Relaxed point defects in Ca6Ge2O (P21/c)

Each is one defect in a periodic cell, named by the atoms that it adds and removes. Nearby atoms may have rearranged, and its site needn't be the most stable one. Unless it was free, the lattice is the bulk crystal's, which may come from another functional.

One interstitial Ag atom (AgCa36Ge12O6, charge +1), relaxed in r2SCAN:
55
Lattice="6.7788 6.9097 -0.0026 6.7913 0 9.6315 6.7664 -6.9097 -9.6367" pbc="T T T"
Ge 6.821 -3.501 -7.262
Ca 13.343 0.519 -7.333
Ca 10.026 -3.71 -7.185
Ag 12.347 -2.144 -7.246
Ge 10.285 -0.284 -7.227
Ca 8.827 1.465 -5.173
Ca 8.213 -2.028 -5.062
Ca 8.783 -5.464 -4.881
O 10.108 -3.486 -4.8
Ca 12.116 -4.808 -4.589
Ca 11.503 -1.434 -4.495
Ca 12.067 2.085 -4.451
Ca 9.752 -3.5 -2.451
Ge 13.528 -3.152 -2.483
Ca 9.688 3.388 -2.467
Ge 6.73 -3.135 -2.431
Ca 13.961 -0.112 -2.362
Ca 7.191 -0.028 -2.371
Ge 10.222 0.279 -2.421
Ge 16.986 0.274 -2.422
Ca 12.211 -4.887 -0.443
Ca 4.847 -1.366 -0.4
Ca 18.404 -1.302 -0.37
Ca 12.227 2.001 -0.355
Ca 11.625 -1.378 -0.321
Ca 5.469 2.02 -0.251
O 6.787 -0.021 -0.031
O 13.583 0.004 -0.021
Ca 2.007 1.359 0.015
Ca 14.947 -1.937 0.218
Ca 8.151 -1.993 0.271
Ca 8.785 1.338 0.28
Ca 15.534 1.378 0.316
Ca 8.142 4.978 0.308
Ca 6.388 -0.028 2.325
Ca 13.101 0.028 2.335
Ca 10.612 -3.353 2.429
Ge 10.105 -0.304 2.39
Ge 3.294 -0.114 2.402
Ge 7.159 2.876 2.369
Ge 13.657 3.123 2.361
Ca 10.622 3.545 2.419
Ca 8.248 -2.083 4.443
Ca 8.232 4.846 4.419
Ca 8.871 1.459 4.509
O 10.221 3.495 4.771
O 16.946 3.454 4.804
Ca 11.551 -1.477 5.097
Ca 12.161 2.092 5.118
Ca 11.539 5.474 5.092
Ca 9.824 3.445 7.111
Ca 7.215 -0.095 7.186
Ge 10.275 0.301 7.151
Ge 13.48 3.782 7.232
O 6.839 0.099 9.542

One interstitial Ag atom (AgCa36Ge12O6, charge -1, atomic moments summing to 0.7 μB), relaxed in r2SCAN:
55
Lattice="6.7788 6.9097 -0.0026 6.7913 0 9.6315 6.7664 -6.9097 -9.6367" pbc="T T T"
Ca 13.153 0.115 -7.295
Ge 6.793 -3.674 -7.246
Ca 10.575 -3.014 -7.178
Ge 10.128 -0.054 -7.198
Ca 8.873 -5.407 -5.272
Ca 8.185 -2.031 -5.124
Ca 8.796 1.517 -5.041
O 10.135 -3.269 -4.779
Ca 12.106 -4.779 -4.531
Ca 12.109 2.088 -4.544
Ca 11.499 -1.384 -4.432
Ca 9.739 -3.565 -2.509
Ge 17.04 0.313 -2.514
Ge 6.712 -3.162 -2.446
Ge 13.499 -3.112 -2.408
Ca 7.117 -0.112 -2.378
Ca 14.053 -0.037 -2.427
Ge 10.221 0.334 -2.412
Ca 9.854 3.497 -2.432
Ca 18.36 -1.291 -0.419
Ca 12.236 2.002 -0.381
Ca 12.229 -4.884 -0.331
Ca 11.637 -1.358 -0.346
Ca 5.457 1.995 -0.302
Ca 4.78 -1.315 -0.08
O 6.9 -0.067 -0.065
O 13.515 -6.888 -0.048
O 13.584 0.027 -0.032
Ca 8.165 -2.046 0.137
Ca 8.78 1.357 0.137
Ca 14.878 -1.978 0.274
Ca 15.525 1.387 0.271
Ca 8.03 4.844 0.281
Ca 2.026 1.355 0.366
Ca 6.913 -0.104 2.336
Ca 13.174 0.147 2.341
Ca 10.534 -3.366 2.425
Ge 10.134 -0.211 2.389
Ag 4.425 1.125 2.384
Ge 6.767 2.977 2.382
Ge 13.628 3.249 2.36
Ca 10.513 3.285 2.441
Ge 9.607 6.116 2.385
Ca 8.136 4.723 4.492
Ca 8.217 -2.13 4.595
Ca 8.859 1.415 4.643
O 10.184 -3.418 4.815
O 10.167 3.376 4.845
Ca 11.443 5.52 4.881
Ca 11.543 -1.449 5.043
Ca 12.131 2.109 5.176
Ge 10.283 0.233 7.234
Ca 9.782 3.431 7.184
Ge 13.561 3.73 7.219
Ca 7.206 -0.09 7.27

One interstitial Ag atom (AgCa36Ge12O6, charge -3, atomic moments summing to 0.9 μB), relaxed in r2SCAN:
55
Lattice="6.7788 6.9097 -0.0026 6.7913 0 9.6315 6.7664 -6.9097 -9.6367" pbc="T T T"
Ca 13.656 0.009 -7.252
Ge 6.991 -3.846 -7.198
Ca 10.329 -3.754 -7.194
Ag 9.272 -0.953 -7.218
Ca 8.083 -2.267 -4.969
Ca 8.868 -5.573 -4.927
Ca 11.378 -1.449 -4.835
O 10.143 -3.589 -4.733
Ca 12.095 2.018 -4.647
Ca 12.096 -4.837 -4.476
Ge 10.209 0.246 -2.531
Ca 9.723 3.257 -2.511
Ca 9.802 -3.582 -2.402
Ge 13.536 -3.29 -2.409
Ge 6.664 -3.181 -2.375
Ca 13.906 -0.166 -2.388
Ca 7.21 -0.076 -2.408
Ge 17.042 0.174 -2.362
Ca 11.476 -1.309 -0.4
Ca 4.797 -1.386 -0.323
Ca 5.44 1.977 -0.333
Ca 12.191 1.968 -0.323
Ca 12.227 -4.971 -0.139
O 13.406 -0.032 -0.083
O 6.766 -0.02 -0.016
O 6.88 6.809 -0.035
Ca 18.271 -1.286 0.08
Ca 1.992 1.281 0.102
Ca 14.699 -2.132 0.193
Ca 8.091 4.817 0.166
Ca 8.044 -2.049 0.303
Ca 8.709 1.325 0.289
Ca 15.528 1.289 0.387
Ca 13.073 -0.021 2.339
Ca 10.672 -3.214 2.445
Ge 3.322 -0.278 2.402
Ca 6.336 0.102 2.361
Ge 17.785 0.857 2.38
Ge 6.788 3.174 2.379
Ge 13.509 3.161 2.382
Ca 10.48 3.478 2.43
Ge 10.05 -0.19 2.451
Ca 15.606 1.421 4.34
Ca 8.185 -2.119 4.476
Ca 8.771 1.441 4.635
Ca 8.16 4.692 4.596
O 10.132 -3.376 4.824
O 10.148 3.424 4.827
Ca 11.486 5.406 5.025
Ca 12.085 2.029 5.091
Ca 11.459 -1.475 5.202
Ge 10.185 0.264 7.203
Ca 9.876 3.487 7.239
Ge 13.481 3.672 7.185
Ca 7.023 -0.171 7.269

One interstitial Ag atom (AgCa36Ge12O6, charge -2, atomic moments summing to 1.1 μB), relaxed in r2SCAN:
55
Lattice="6.7788 6.9097 -0.0026 6.7913 0 9.6315 6.7664 -6.9097 -9.6367" pbc="T T T"
Ge 6.94 -3.765 -7.251
Ca 13.648 0.085 -7.274
Ca 10.311 -3.719 -7.192
Ca 8.061 -2.232 -4.989
Ca 8.842 -5.54 -4.914
Ca 11.37 -1.402 -4.874
O 10.128 -3.569 -4.763
Ca 12.069 2.052 -4.666
Ca 12.091 -4.81 -4.495
Ge 10.203 0.264 -2.54
Ca 9.703 3.286 -2.538
Ca 9.787 -3.526 -2.43
Ge 13.526 -3.263 -2.425
Ge 6.656 -3.166 -2.391
Ca 13.866 -0.113 -2.399
Ca 7.201 -0.043 -2.419
Ge 17.018 0.191 -2.381
Ca 11.478 -1.305 -0.409
Ca 5.409 2.001 -0.355
Ca 4.8 -1.371 -0.346
Ca 12.158 2 -0.331
Ca 12.183 -4.945 -0.165
O 13.394 0.002 -0.096
O 0.086 -0.058 -0.041
O 6.753 0.013 -0.037
Ca 14.713 -2.075 0.149
Ca 18.285 -1.273 0.075
Ca 1.958 1.354 0.073
Ca 8.097 4.868 0.163
Ca 8.044 -2.008 0.293
Ca 8.685 1.374 0.278
Ca 15.499 1.339 0.374
Ca 13.051 -0.003 2.319
Ca 6.344 0.132 2.338
Ca 10.642 -3.19 2.431
Ag 16.034 -0.925 2.399
Ge 3.313 -0.218 2.396
Ge 10.022 -0.162 2.428
Ge 17.762 0.87 2.378
Ge 6.766 3.216 2.355
Ge 13.5 3.194 2.37
Ca 10.478 3.526 2.422
Ca 15.586 1.457 4.325
Ca 8.175 -2.074 4.46
Ca 8.759 1.481 4.616
Ca 8.144 4.742 4.575
O 10.118 -3.344 4.809
O 10.136 3.47 4.804
Ca 11.504 5.435 5.013
Ca 12.077 2.061 5.075
Ca 11.452 -1.442 5.179
Ge 10.177 0.295 7.192
Ca 9.871 3.519 7.2
Ge 13.465 3.71 7.182
Ca 7.019 -0.136 7.265

One interstitial Ag atom (AgCa72Ge24O12, atomic moments summing to 0.3 μB), relaxed in r2SCAN:
109
Lattice="-6.7913 6.9097 -9.6315 -6.7913 -6.9097 -9.6315 -13.5452 6.9097 9.6394" pbc="T T T"
Ca -14.001 0.047 -16.892
Ca -11.516 1.468 -14.792
O -16.976 3.431 -14.463
Ca -15.029 2.034 -14.113
Ca -10.643 -3.526 -12.066
Ca -17.404 3.301 -12.118
Ca -10.703 3.358 -12.061
Ge -20.398 3.681 -12.071
Ca -13.137 -0.107 -11.989
Ge -10.141 0.281 -12.049
Ge -13.693 3.74 -12.019
Ca -8.776 -1.4 -9.987
Ca -14.965 1.959 -9.965
Ca -8.206 1.953 -9.968
Ca -15.508 5.487 -9.98
Ca -8.763 5.521 -9.974
Ca -8.155 -4.961 -9.946
Ca -22.345 5.583 -9.761
O -6.836 -0.024 -9.651
O -20.233 6.828 -9.67
O -13.611 -0.018 -9.617
O -13.588 6.897 -9.617
O -6.83 6.893 -9.647
Ca -18.975 4.823 -9.471
Ca -12.239 -1.984 -9.269
Ca -18.414 1.344 -9.279
Ca -11.677 1.379 -9.26
Ca -12.227 4.929 -9.272
Ca -14.094 0.082 -7.265
Ca -7.255 0.068 -7.273
Ca -20.23 6.737 -7.254
Ca -14.05 6.983 -7.263
Ge -6.714 -3.736 -7.206
Ca -9.709 -3.371 -7.181
Ge -17.094 -0.392 -7.218
Ge -10.262 -0.299 -7.216
Ge -6.773 3.109 -7.22
Ge -20.309 3.249 -7.234
Ge -13.572 3.16 -7.221
Ca -9.733 3.534 -7.174
Ca -16.574 3.591 -7.159
Ge -24.246 6.227 -7.212
Ge -17.034 6.65 -7.206
Ge -10.246 6.611 -7.217
Ag -22.617 8.082 -7.206
Ca -12.123 -2.08 -5.185
Ca -11.573 1.466 -5.158
Ca -12.141 4.84 -5.173
Ca -11.554 8.379 -5.17
Ca -5.416 -2.061 -5.076
Ca -18.298 1.413 -5.125
Ca -4.821 1.457 -5.074
Ca -5.441 4.755 -5.1
Ca -18.923 4.727 -4.991
Ca -18.291 8.361 -5.011
O -16.965 3.414 -4.78
O -10.215 3.437 -4.816
O -3.451 3.403 -4.782
O -16.973 10.339 -4.805
O -3.456 -3.324 -4.745
Ca -22.499 5.505 -4.655
Ca -15.614 -1.517 -4.505
Ca -8.846 -1.499 -4.471
Ca -8.294 2.022 -4.466
Ca -15.021 2.059 -4.454
Ca -8.854 5.417 -4.474
Ca -15.024 8.939 -4.46
Ca -21.833 2.086 -4.431
Ca -15.612 5.413 -4.45
Ca -21.811 9.049 -4.441
Ca -10.657 3.367 -2.463
Ca -13.168 -0.17 -2.385
Ge -16.858 0.232 -2.387
Ge -10.132 0.268 -2.413
Ge -3.384 0.304 -2.362
Ca -17.374 3.293 -2.4
Ge -20.393 3.703 -2.371
Ge -6.873 3.71 -2.399
Ge -13.638 3.763 -2.412
Ca -19.974 6.785 -2.379
Ca -13.099 6.823 -2.355
Ge -16.93 7.202 -2.4
Ge -10.116 7.168 -2.398
Ca -17.36 10.345 -2.413
Ge -20.388 10.643 -2.374
Ca -6.364 -0.091 -2.334
Ca -15.517 5.55 -0.365
Ca -14.835 1.976 -0.322
Ca -8.144 1.958 -0.333
Ca -8.743 5.478 -0.341
Ca -14.932 8.896 -0.341
O -13.572 6.908 0.014
Ca -11.556 1.329 0.224
Ca -19.05 4.905 0.284
Ca -18.445 8.277 0.276
Ca -19.072 11.76 0.299
Ca -18.359 1.338 0.386
Ca -4.856 1.389 0.36
Ca -12.261 4.892 0.362
Ge -13.637 3.043 2.419
Ge -6.745 3.147 2.409
Ge -16.99 6.804 2.433
Ca -14.017 7.064 2.382
Ca -9.729 3.447 2.462
Ca -16.618 3.866 2.494
Ca -16.609 10.245 2.464
Ca -12.156 4.784 4.474
Ca -15.627 5.485 5.244
Ca -13.073 6.819 7.292
